Relaxed structures: Ca3As2P

One point defect at a time was put into Ca3As2P: P vacancy; As-on-P antisite; Ca vacancy (site 2 of 2). The perfect cell has 36 atoms. Its lattice was held, and the atoms relaxed.

A neutral P vacancy in Ca3As2P (P-62m), 36-atom cell, relaxed in r2SCAN:
{"group": "R3m", "cell": {"a": 13.462, "c": 17.596}, "sites": [["As", "18c", 0.0003, 0.3319, 0.0751], ["As", "18c", 0.002, 0.3342, 0.258], ["Ca", "9b", 0.1006, 0.2012, 0.3313], ["Ca", "9b", 0.103, 0.2061, 0.6681], ["Ca", "9b", 0.1091, 0.2183, 0.9948], ["Ca", "9b", 0.2158, 0.4316, 0.836], ["Ca", "9b", 0.2161, 0.4323, 0.5007], ["Ca", "9b", 0.2178, 0.4356, 0.1671], ["P", "3a", 0, 0, 0.2192], ["P", "3a", 0, 0, 0.4371], ["P", "3a", 0, 0, 0.5673], ["P", "3a", 0, 0, 0.776], ["P", "3a", 0, 0, 0.9068]]}

A neutral P vacancy in Ca3As2P (P-62m), 36-atom cell, relaxed in PBEsol:
{"group": "R3m", "cell": {"a": 13.351, "c": 17.328}, "sites": [["As", "18c", 0.0005, 0.3322, 0.0765], ["As", "18c", 0.0019, 0.3342, 0.2566], ["Ca", "9b", 0.1009, 0.2018, 0.3314], ["Ca", "9b", 0.1033, 0.2067, 0.668], ["Ca", "9b", 0.1091, 0.2183, 0.9952], ["Ca", "9b", 0.2165, 0.433, 0.8358], ["Ca", "9b", 0.2169, 0.4337, 0.5006], ["Ca", "9b", 0.2184, 0.4369, 0.1671], ["P", "3a", 0, 0, 0.2209], ["P", "3a", 0, 0, 0.436], ["P", "3a", 0, 0, 0.5682], ["P", "3a", 0, 0, 0.7742], ["P", "3a", 0, 0, 0.9067]]}

A neutral As-on-P antisite in Ca3As2P (P-62m), 36-atom cell, relaxed in r2SCAN:
{"group": "R3m", "cell": {"a": 13.462, "c": 17.596}, "sites": [["As", "3a", 0, 0, 0.0991], ["As", "18c", 0.0004, 0.3336, 0.4053], ["As", "18c", 0.0009, 0.3339, 0.2613], ["Ca", "9b", 0.1017, 0.2034, 0.6668], ["Ca", "9b", 0.1021, 0.2041, 0.3338], ["Ca", "9b", 0.1035, 0.207, 0.9985], ["Ca", "9b", 0.2166, 0.4331, 0.8339], ["Ca", "9b", 0.2172, 0.4344, 0.5], ["Ca", "9b", 0.2173, 0.4346, 0.1666], ["P", "3a", 0, 0, 0.2344], ["P", "3a", 0, 0, 0.4358], ["P", "3a", 0, 0, 0.5649], ["P", "3a", 0, 0, 0.7689], ["P", "3a", 0, 0, 0.898]]}

A neutral As-on-P antisite in Ca3As2P (P-62m), 36-atom cell, relaxed in PBEsol:
{"group": "R3m", "cell": {"a": 13.351, "c": 17.328}, "sites": [["As", "3a", 0, 0, 0.0979], ["As", "18c", 0.0004, 0.3336, 0.4069], ["As", "18c", 0.001, 0.334, 0.2597], ["Ca", "9b", 0.1021, 0.2042, 0.6668], ["Ca", "9b", 0.1025, 0.2049, 0.3338], ["Ca", "9b", 0.104, 0.2081, 0.9984], ["Ca", "9b", 0.2171, 0.4341, 0.834], ["Ca", "9b", 0.2177, 0.4354, 0.5001], ["Ca", "9b", 0.2178, 0.4356, 0.1665], ["P", "3a", 0, 0, 0.2353], ["P", "3a", 0, 0, 0.4348], ["P", "3a", 0, 0, 0.5657], ["P", "3a", 0, 0, 0.7681], ["P", "3a", 0, 0, 0.8992]]}

A neutral Ca vacancy (site 2 of 2) in Ca3As2P (P-62m), 36-atom cell, relaxed in r2SCAN:
35
Lattice="7.7722 0 -5.8654 -3.8861 -6.7309 -5.8654 -3.8861 6.7309 -5.8654" pbc="T T T"
P -0.013 0 -15.772
Ca 1.368 -2.341 -14.652
Ca 1.368 2.341 -14.652
Ca -2.729 0 -14.641
P -0.02 0 -13.515
Ca 2.425 0 -11.784
Ca 2.696 -4.704 -11.723
Ca -5.37 0 -11.676
Ca 2.696 4.704 -11.723
Ca -1.216 -2.009 -11.639
Ca -1.216 2.009 -11.639
As -0.003 -4.482 -10.459
As -3.93 -2.299 -10.503
As 3.892 -2.266 -10.478
As -3.93 2.299 -10.503
As 3.892 2.266 -10.478
As -0.003 4.482 -10.459
P 0.12 0 -9.922
Ca -2.553 -4.365 -8.806
Ca 1.39 -2.362 -8.799
Ca 5.037 0 -8.801
Ca 1.39 2.362 -8.799
Ca -2.553 4.365 -8.806
P 0.111 0 -7.711
As -0.02 -4.47 -7.134
As -3.903 -2.274 -7.117
As 3.887 -2.264 -7.104
As -3.903 2.274 -7.117
As 3.887 2.264 -7.104
As -0.02 4.47 -7.134
Ca -1.217 -1.977 -5.967
Ca -1.217 1.977 -5.967
Ca 2.374 0 -5.863
P -0.016 0 -4.064
P -0.007 0 -1.812

A neutral Ca vacancy (site 2 of 2) in Ca3As2P (P-62m), 36-atom cell, relaxed in PBEsol:
35
Lattice="7.7083 0 -5.7759 -3.8541 -6.6756 -5.7759 -3.8541 6.6756 -5.7759" pbc="T T T"
P -0.016 0 -15.55
Ca 1.339 -2.316 -14.43
Ca -2.694 0 -14.415
Ca 1.339 2.316 -14.43
P -0.024 0 -13.293
Ca 2.405 0 -11.607
Ca 2.672 -4.655 -11.549
Ca -1.208 -1.996 -11.457
Ca -5.327 0 -11.497
Ca -1.208 1.996 -11.457
Ca 2.672 4.655 -11.549
As -0.001 -4.443 -10.273
As -3.895 -2.269 -10.302
As 3.864 -2.24 -10.31
As 3.864 2.24 -10.31
As -3.895 2.269 -10.302
As -0.001 4.443 -10.273
P 0.12 0 -9.791
Ca -2.534 -4.348 -8.67
Ca 1.377 -2.33 -8.665
Ca 5.006 0 -8.668
Ca 1.377 2.33 -8.665
Ca -2.534 4.348 -8.67
P 0.107 0 -7.576
As -3.865 -2.243 -7.053
As -3.865 2.243 -7.053
As -0.017 -4.437 -7.036
As 3.854 -2.246 -7.016
As 3.854 2.246 -7.016
As -0.017 4.437 -7.036
Ca -1.206 -1.967 -5.875
Ca -1.206 1.967 -5.875
Ca 2.361 0 -5.773
P -0.019 0 -4.017
P -0.008 0 -1.766
